Relaxed structures: Pa-3 PdAs2(110) on R-3m RbLuO2(0001)

2 cells of PdAs2(110) on 10 of RbLuO2(0001), with [001] along [1-100]; the film is strained by −1.0% and −3.0% in the plane and +1.8% along its normal. The learned potential PET-MAD placed the film on the substrate, for up to three pairs of terminations. DFT then relaxed up to 6 Å on each side of the interface, with the rest of the substrate held and the rest of the film rigid, and the same atoms of each slab alone.

The interface (48 As, 30 Lu, 60 O, 24 Pd and 30 Rb atoms), relaxed in r2SCAN+rVV10:
192
Lattice="-5.0497 -2.9154 0 8.4161 -14.5771 0 0 0 48" pbc="T T F"
Rb 4.958 -14.633 7.067
Rb 3.274 -11.717 7.067
Rb 1.591 -8.802 7.067
Rb -0.092 -5.886 7.067
Rb -1.775 -2.971 7.067
O 4.996 -12.663 8.946
O 3.313 -9.748 8.946
O 1.63 -6.832 8.946
O -0.053 -3.917 8.946
O -1.737 -1.001 8.946
O 3.402 -15.527 9.027
O 1.719 -12.611 9.027
O 0.036 -9.696 9.027
O -1.648 -6.781 9.027
O -3.331 -3.865 9.027
Lu 6.741 -13.599 10.026
Lu 5.058 -10.683 10.026
Lu 3.375 -7.768 10.026
Lu 1.692 -4.853 10.026
Lu 0.008 -1.937 10.026
Lu 3.351 -13.613 10.131
Lu 1.668 -10.697 10.131
Lu -0.015 -7.782 10.131
Lu -1.699 -4.866 10.131
Lu -3.382 -1.951 10.131
O 6.707 -11.677 11.219
O 5.024 -8.761 11.219
O 3.34 -5.846 11.219
O 1.657 -2.93 11.219
O -0.026 -0.015 11.219
O 5.065 -14.568 11.255
O 3.382 -11.652 11.255
O 1.698 -8.737 11.255
O 0.015 -5.821 11.255
O -1.668 -2.906 11.255
Rb 3.366 -15.549 13.304
Rb 1.683 -12.634 13.304
Rb 5.05 -12.633 13.304
Rb 0 -9.718 13.304
Rb 3.366 -9.718 13.304
Rb -1.683 -6.803 13.304
Rb 1.683 -6.803 13.304
Rb -3.366 -3.887 13.304
Rb 0 -3.887 13.304
Rb -1.683 -0.972 13.304
O 3.366 -13.605 15.415
O 6.733 -13.605 15.415
O 1.683 -10.69 15.415
O 5.05 -10.69 15.415
O 0 -7.775 15.415
O 3.366 -7.775 15.415
O -1.683 -4.859 15.415
O 1.683 -4.859 15.415
O -3.366 -1.944 15.415
O 0 -1.944 15.415
Lu 5.05 -14.577 16.527
Lu 3.366 -11.662 16.527
Lu 6.733 -11.662 16.527
Lu 1.683 -8.746 16.527
Lu 5.05 -8.746 16.527
Lu 0 -5.831 16.527
Lu 3.366 -5.831 16.527
Lu -1.683 -2.915 16.527
Lu 1.683 -2.915 16.527
Lu 0 0 16.527
O 3.366 -15.549 17.638
O 1.683 -12.634 17.638
O 5.05 -12.633 17.638
O 0 -9.718 17.638
O 3.366 -9.718 17.638
O -1.683 -6.803 17.638
O 1.683 -6.803 17.638
O -3.366 -3.887 17.638
O 0 -3.887 17.638
O -1.683 -0.972 17.638
Rb 3.366 -13.605 19.749
Rb 6.733 -13.605 19.749
Rb 1.683 -10.69 19.749
Rb 5.05 -10.69 19.749
Rb 0 -7.775 19.749
Rb 3.366 -7.775 19.749
Rb -1.683 -4.859 19.749
Rb 1.683 -4.859 19.749
Rb -3.366 -1.944 19.749
Rb 0 -1.944 19.749
O 3.362 -17.477 21.838
O 0.012 -11.677 21.818
O 3.344 -11.677 21.841
O 1.679 -8.745 21.795
O -0.025 -5.845 21.846
O 3.352 -5.826 21.815
O -1.683 -2.919 21.817
O 1.681 -2.927 21.828
O 1.694 -14.573 21.879
O 5.028 -14.593 21.853
Lu 0.004 -9.715 22.87
Lu -3.361 -3.883 22.903
Lu 3.346 -15.559 23.047
Lu 1.666 -12.648 23.038
Lu 5.046 -12.635 22.963
Lu 3.357 -9.704 22.955
Lu -1.716 -6.823 23.005
Lu 1.682 -6.819 22.971
Lu -0.013 -3.881 22.988
Lu -1.674 -0.989 22.985
O 6.695 -13.641 24.015
O 1.662 -10.67 24.025
O 4.994 -10.694 24.003
O -0.008 -7.802 24.021
O 3.387 -7.766 23.954
O -1.699 -4.867 24.037
O 1.639 -4.893 24.006
O -3.362 -1.967 24.049
O 0.026 -1.934 23.976
O 3.402 -13.578 24.087
Rb 5.203 -14.622 26.05
Rb 3.384 -11.39 26.04
Rb -0.233 -9.904 26.027
Rb 0.052 -5.862 25.978
Rb -3.576 -4.105 26.108
As 6.445 -11.649 28.061
As 2.274 -4.311 28.143
As 3.249 -8.685 28.968
As -0.974 -1.414 28.977
As 7.669 -13.525 29.212
Pd 2.974 -12.904 29.234
Pd 5.067 -16.256 29.287
Pd 0.882 -8.96 29.296
As 3.476 -6.224 29.265
Pd -1.212 -5.578 29.271
As 4.929 -11.585 30.001
As 0.733 -4.28 30.05
As 1.36 -11.248 30.066
As -2.852 -3.944 30.087
Pd 4.427 -9.345 31.168
Pd 0.219 -2.046 31.181
As 5.131 -14.947 31.303
As 0.938 -7.66 31.314
As 2.971 -13.937 31.413
Pd 6.562 -12.982 31.376
As -1.221 -6.651 31.428
Pd 2.363 -5.692 31.405
As 2.466 -10.506 32.156
As -1.744 -3.207 32.169
As 8.194 -14.512 32.436
As 3.997 -7.237 32.441
Pd 5.093 -16.297 33.43
As 5.551 -9.945 33.406
Pd 0.891 -9.015 33.429
As 1.347 -2.651 33.412
Pd 2.979 -12.596 33.462
As 5.439 -12.329 33.481
Pd -1.226 -5.304 33.466
As 1.231 -5.035 33.492
As 7.037 -15.138 34.453
As 2.829 -7.85 34.453
As 3.459 -14.776 34.591
As -0.749 -7.488 34.591
Pd 6.539 -12.968 35.619
As 3.018 -11.392 35.647
As 0.883 -10.303 35.578
Pd 4.468 -9.37 35.596
Pd 2.33 -5.679 35.619
As -1.19 -4.104 35.647
As -3.325 -3.015 35.578
Pd 0.26 -2.082 35.596
As 4.573 -14.079 36.624
As 0.365 -6.79 36.624
As 6.041 -10.846 36.905
As 1.833 -3.558 36.905
Pd 5.08 -16.275 37.648
Pd 0.872 -8.987 37.648
As 7.713 -13.604 37.744
As 3.3 -8.698 37.661
As 3.505 -6.315 37.744
As -0.908 -1.41 37.661
Pd 2.991 -12.629 37.901
Pd -1.217 -5.341 37.901
As 4.886 -11.424 39.016
As 0.677 -4.136 39.016
As 1.299 -11.089 39.061
As -2.909 -3.8 39.061
As 5.23 -14.998 39.803
Pd 6.652 -12.982 39.803
Pd 4.233 -9.177 39.831
As 1.022 -7.709 39.803
Pd 2.444 -5.694 39.803
Pd 0.025 -1.888 39.831
As 3.009 -13.966 40.098
As -1.199 -6.678 40.098
As 2.051 -9.669 40.937
As -2.157 -2.38 40.937

The strained slab of Pa-3 PdAs2(110) alone (48 As and 24 Pd atoms), relaxed in r2SCAN+rVV10:
72
Lattice="-5.0497 -2.9154 0 8.4161 -14.5771 0 0 0 25.92" pbc="T T F"
As 6.367 -11.644 6.544
As 2.159 -4.355 6.544
As 3.198 -8.697 7.436
As -1.01 -1.408 7.436
Pd 5.034 -16.249 7.729
As 7.617 -13.513 7.66
Pd 2.929 -12.896 7.685
Pd 0.826 -8.961 7.729
As 3.409 -6.225 7.66
Pd -1.279 -5.608 7.685
As 4.886 -11.592 8.48
As 1.31 -11.241 8.517
As 0.678 -4.304 8.48
As -2.898 -3.953 8.517
Pd 4.384 -9.35 9.617
Pd 0.176 -2.062 9.617
As 5.104 -14.968 9.741
As 0.896 -7.679 9.741
As 2.944 -13.953 9.838
Pd 6.527 -12.995 9.824
As -1.264 -6.664 9.838
Pd 2.318 -5.707 9.824
As 2.424 -10.521 10.601
As -1.784 -3.232 10.601
As 8.159 -14.533 10.873
As 3.95 -7.244 10.873
Pd 5.056 -16.319 11.864
Pd 2.944 -12.615 11.897
As 5.4 -12.342 11.924
As 5.518 -9.96 11.85
Pd 0.848 -9.031 11.864
Pd -1.264 -5.327 11.897
As 1.192 -5.053 11.924
As 1.31 -2.671 11.85
As 6.995 -15.156 12.887
As 2.786 -7.868 12.887
As 3.416 -14.794 13.026
As -0.792 -7.506 13.026
As 0.841 -10.321 14.013
Pd 4.425 -9.388 14.03
As -3.367 -3.033 14.013
Pd 0.217 -2.1 14.03
Pd 6.496 -12.986 14.054
As 2.975 -11.41 14.081
Pd 2.288 -5.697 14.054
As -1.233 -4.122 14.081
As 4.53 -14.097 15.058
As 0.322 -6.808 15.058
As 5.998 -10.864 15.339
As 1.79 -3.576 15.339
Pd 5.037 -16.293 16.082
Pd 0.829 -9.005 16.082
As 3.257 -8.716 16.096
As -0.951 -1.428 16.096
As 7.67 -13.622 16.178
As 3.462 -6.333 16.178
Pd 2.948 -12.647 16.335
Pd -1.26 -5.359 16.335
As 4.843 -11.442 17.45
As 1.256 -11.107 17.495
As 0.635 -4.154 17.45
As -2.952 -3.818 17.495
As 5.187 -15.016 18.237
Pd 6.609 -13 18.238
As 0.979 -7.727 18.237
Pd 2.401 -5.712 18.238
Pd 4.19 -9.195 18.265
Pd -0.018 -1.906 18.265
As 2.966 -13.985 18.532
As -1.242 -6.696 18.532
As 2.008 -9.687 19.371
As -2.2 -2.398 19.371
